Relaxed surfaces of BaPt5 (P6/mmm)

Miller indices refer to the conventional cell with roughly a = 5.6 Å, c = 4.3 Å. A slab's termination, or an adsorbate's site, needn't be the most stable one. Unless it was free, the lattice is the bulk crystal's, which may come from another functional.

A (11-21) slab (10 Ba and 50 Pt atoms), relaxed in r2SCAN:
60
Lattice="7.0521 0 0 -0.8989 14.0756 0 0 0 27.5086" pbc="T T F"
Pt -0.776 13.967 8.304
Ba 4.759 2.113 8.718
Ba 4.422 9.104 8.884
Pt 2.068 6.759 9.111
Pt -0.418 11.491 9.089
Pt 1.702 13.819 9.133
Pt 1.201 2.078 9.189
Pt -0.108 4.499 9.184
Pt 4.55 5.585 9.159
Pt 0.903 9.118 9.181
Pt 4.183 12.73 9.193
Pt 2.37 4.325 10.204
Pt 2.022 11.392 10.226
Pt 2.749 1.932 11.363
Pt 4.833 4.169 11.351
Ba -0.03 6.637 11.436
Pt 3.48 6.598 11.424
Pt 2.283 8.967 11.387
Pt -0.203 10.161 11.429
Pt 4.429 11.231 11.371
Pt 0.229 3.102 11.472
Ba -0.439 13.654 11.5
Pt 3.076 13.653 11.459
Pt 5.111 1.831 12.612
Pt 4.647 8.873 12.596
Pt 4.812 6.433 13.718
Pt 0.038 8.857 13.729
Pt 2.881 0.626 13.757
Pt 0.489 1.826 13.79
Ba 2.65 4.13 13.754
Pt 6.176 4.13 13.754
Pt 2.42 7.633 13.752
Ba 2.201 11.167 13.754
Pt 5.727 11.167 13.754
Pt 4.364 13.478 13.779
Pt 0.19 6.428 14.896
Pt -0.245 13.462 14.912
Pt 5.072 5.157 16.037
Pt 1.325 8.682 16.049
Ba 4.841 8.681 16.009
Ba 5.33 1.622 16.072
Pt 1.821 1.662 16.084
Pt 2.552 6.327 16.145
Pt -0.028 11.104 16.138
Pt 4.605 12.174 16.079
Pt 2.119 13.368 16.121
Pt 0.468 4.09 16.158
Pt 2.931 3.935 17.305
Pt 2.38 10.943 17.283
Pt 0.751 2.674 18.349
Pt 5.409 3.76 18.324
Pt 4.099 6.181 18.32
Pt 0.219 9.605 18.316
Pt 3.499 13.217 18.327
Pt 3.232 1.5 18.397
Pt 2.7 8.516 18.375
Pt 4.82 10.844 18.419
Ba -0.021 13.23 18.624
Ba 0.542 6.146 18.791
Pt 5.178 8.368 19.205

A (20-21) slab (10 Ba and 50 Pt atoms), relaxed in r2SCAN:
60
Lattice="10.2861 0 0 -3.0179 10.7266 0 0 0 26.3336" pbc="T T F"
Ba 7.132 10.687 7.954
Pt 3.561 3.882 8.768
Pt 2.083 9.285 8.763
Pt 1.044 3.119 9.049
Pt -0.477 8.619 9.049
Pt 6.93 0.533 9.073
Pt 6.13 3.151 9.07
Pt 5.339 5.879 9.086
Pt 4.665 8.508 9.087
Pt 8.685 2.54 9.306
Pt 7.225 7.726 9.311
Ba 2.006 6.359 9.772
Ba 3.673 1.029 9.934
Pt 7.391 4.979 10.521
Pt 5.786 10.306 10.701
Pt 0.264 1.529 11.082
Pt -0.453 4.199 11.094
Pt -1.214 6.907 11.089
Pt -1.996 9.561 11.076
Pt 4.709 4.226 11.155
Pt 3.191 9.57 11.152
Pt 2.133 3.495 11.404
Pt 0.615 8.855 11.418
Ba 7.279 2.076 12.12
Ba 5.761 7.382 12.118
Pt 2.133 0.598 12.77
Pt 0.637 5.969 12.764
Pt 3.947 2.556 13.163
Pt 3.188 5.238 13.167
Pt 8.331 5.238 13.167
Pt 2.428 7.919 13.171
Pt 1.679 10.601 13.167
Pt 6.822 10.601 13.167
Pt 5.739 4.507 13.569
Pt 4.243 9.877 13.564
Ba 0.615 3.094 14.215
Ba -0.903 8.4 14.213
Pt 5.76 1.621 14.916
Pt 4.243 6.98 14.93
Pt 3.185 0.905 15.181
Pt 7.589 3.569 15.245
Pt 1.667 6.249 15.178
Pt 6.829 6.276 15.239
Pt 8.371 0.914 15.258
Pt 6.112 8.947 15.252
Pt 0.59 0.17 15.633
Pt -1.015 5.497 15.813
Ba 2.702 9.447 16.399
Ba 4.369 4.116 16.562
Pt 9.437 2.75 17.023
Pt 7.977 7.936 17.027
Pt 1.71 1.967 17.247
Pt 1.036 4.596 17.248
Pt 6.853 1.856 17.285
Pt 0.246 7.324 17.264
Pt 5.331 7.357 17.284
Pt -0.554 9.943 17.261
Pt 4.292 1.191 17.57
Pt 2.815 6.594 17.566
Ba 6.512 10.515 18.379

A (30-31) slab (14 Ba and 70 Pt atoms), relaxed in r2SCAN:
84
Lattice="11.143 0 0 2.7858 13.8382 0 0 0 26.352" pbc="T T F"
Pt 2.789 1.859 8.074
Ba 5.588 3.875 8.619
Ba 11.156 3.918 8.648
Pt 2.777 8.596 8.73
Pt 8.333 8.656 8.762
Pt 9.817 10.85 8.782
Pt 12.537 10.844 8.792
Pt 4.172 10.883 8.823
Pt 6.899 10.96 8.835
Pt 5.42 13.172 8.778
Pt 11.195 13.121 8.951
Pt 2.71 13.061 9.273
Pt 2.792 6.143 9.487
Pt 8.354 6.137 9.466
Pt 8.504 12.85 9.833
Pt 2.805 3.538 10.075
Pt 8.368 3.527 10.128
Ba 5.565 8.125 10.085
Ba 11.138 8.106 10.099
Pt 4.199 1.133 10.201
Pt 1.34 1.223 10.242
Pt 7.052 1.233 10.214
Pt 9.714 1.25 10.211
Pt 2.783 10.078 10.983
Pt 8.353 10.159 10.979
Pt 5.574 2.933 11.64
Pt 8.351 7.578 11.65
Pt 11.12 2.969 11.709
Pt 1.406 5.219 11.7
Pt 4.181 5.223 11.682
Pt 6.953 5.246 11.675
Pt 9.747 5.26 11.697
Pt 2.785 7.525 11.702
Ba 11.2 12.125 11.713
Ba 5.531 12.18 11.659
Pt 5.567 0.297 12.372
Pt 11.152 0.353 12.425
Ba 2.786 2.37 13.176
Ba 8.357 2.37 13.176
Pt 5.567 6.977 13.182
Pt 11.14 6.982 13.172
Pt 4.179 9.289 13.176
Pt 6.951 9.303 13.158
Pt 9.75 9.289 13.176
Pt 12.55 9.274 13.194
Pt 2.79 11.6 13.17
Pt 8.36 11.596 13.18
Pt 5.562 4.386 13.927
Pt 11.148 4.442 13.98
Pt 5.595 1.77 14.643
Ba 8.3 6.452 14.639
Pt 5.572 11.052 14.65
Pt 11.141 1.806 14.712
Ba 2.827 6.398 14.693
Pt 11.149 10.999 14.702
Pt 9.753 13.317 14.655
Pt 12.548 13.332 14.677
Pt 4.176 13.355 14.67
Pt 6.951 13.358 14.652
Pt 11.148 8.418 15.373
Pt 5.574 8.499 15.369
Pt 4.231 3.516 16.11
Pt 7.001 3.489 16.141
Pt 9.663 3.506 16.138
Pt 8.347 1.212 16.224
Pt 1.372 3.606 16.151
Pt 2.767 1.201 16.277
Ba 2.792 10.452 16.267
Ba 8.362 10.471 16.253
Pt 10.997 5.727 16.519
Pt 5.565 12.435 16.865
Pt 11.147 12.44 16.886
Pt 5.647 5.517 17.079
Pt 8.306 5.457 17.401
Pt 12.601 7.617 17.517
Pt 4.185 7.694 17.529
Pt 2.937 5.405 17.574
Pt 6.964 7.733 17.56
Pt 9.683 7.728 17.57
Pt 11.168 9.922 17.59
Pt 5.58 9.981 17.622
Ba 5.559 0.821 17.704
Ba 11.127 0.864 17.733
Pt 2.782 2.88 18.278

A (21-31) slab (14 Ba and 70 Pt atoms), relaxed in r2SCAN:
84
Lattice="10.2861 0 0 -4.2504 13.4485 0 0 0 27.5623" pbc="T T F"
Pt 6.298 11.285 8.04
Pt 6.568 6.267 8.403
Pt 4.347 12.948 8.406
Ba 4.942 3.436 8.594
Ba 2.88 10.101 8.587
Pt 6.139 0.116 8.847
Pt 0.954 0.229 8.949
Pt 4.05 6.834 8.864
Pt -1.195 6.891 8.97
Pt 3.52 0.613 9.345
Pt 1.406 7.264 9.293
Pt 1.745 2.608 9.696
Pt -0.322 9.282 9.688
Pt -1.981 11.386 9.69
Pt 0.081 4.747 9.827
Ba 8.769 1.966 10.293
Ba 6.643 8.659 10.329
Pt 2.603 5.139 10.45
Pt 0.468 11.873 10.423
Pt 7.733 5.198 10.482
Pt 5.606 11.929 10.528
Pt 5.158 5.725 10.97
Pt 3.032 12.481 10.958
Pt 5.424 0.998 11.282
Pt 3.302 7.735 11.277
Pt 3.669 2.957 11.516
Pt 1.558 9.704 11.516
Ba 2.128 0.191 12.137
Pt 6.218 3.548 12.088
Pt 1.053 3.58 12.135
Pt -1.073 10.305 12.098
Pt 4.091 10.287 12.122
Ba 0.013 6.931 12.151
Pt 8.773 4.131 12.648
Pt 6.663 10.859 12.67
Pt 4.846 12.839 12.947
Pt 6.942 6.098 12.97
Pt 7.275 1.33 13.184
Pt 5.139 8.044 13.195
Pt -0.446 1.931 13.781
Pt 4.697 1.931 13.781
Ba 3.633 5.288 13.783
Pt -2.572 8.656 13.781
Pt 2.572 8.656 13.781
Ba 1.51 12.024 13.78
Pt 2.119 2.533 14.379
Pt 0.004 9.268 14.367
Pt 0.297 4.473 14.615
Pt -1.799 11.214 14.593
Pt -1.52 6.452 14.892
Pt -3.63 13.18 14.915
Pt 8.341 0.283 15.427
Ba 7.265 3.672 15.425
Pt 1.052 7.024 15.441
Ba 5.13 10.38 15.411
Pt 3.175 0.315 15.474
Pt 6.216 7.006 15.464
Pt 5.724 0.906 16.046
Pt 3.585 7.608 16.046
Pt 3.969 2.865 16.28
Pt 1.841 9.576 16.285
Pt 2.111 4.83 16.604
Pt -0.015 11.586 16.592
Pt -0.463 5.383 17.035
Pt 4.675 5.438 17.139
Pt -2.59 12.113 17.08
Pt 2.54 12.173 17.113
Ba -1.5 8.653 17.233
Ba 0.624 1.897 17.269
Pt 5.062 12.565 17.736
Pt 7.648 1.255 17.867
Pt 7.124 5.925 17.872
Pt 5.465 8.03 17.874
Pt 5.874 3.25 18.217
Pt 3.737 10.047 18.269
Pt 8.439 3.633 18.613
Pt 6.338 10.421 18.592
Pt 3.254 3.747 18.716
Pt 1.093 10.478 18.699
Ba 4.451 0.427 18.968
Ba 2.263 7.211 18.976
Pt 0.796 4.364 19.156
Pt -1.425 11.044 19.159
Pt -1.155 6.027 19.522
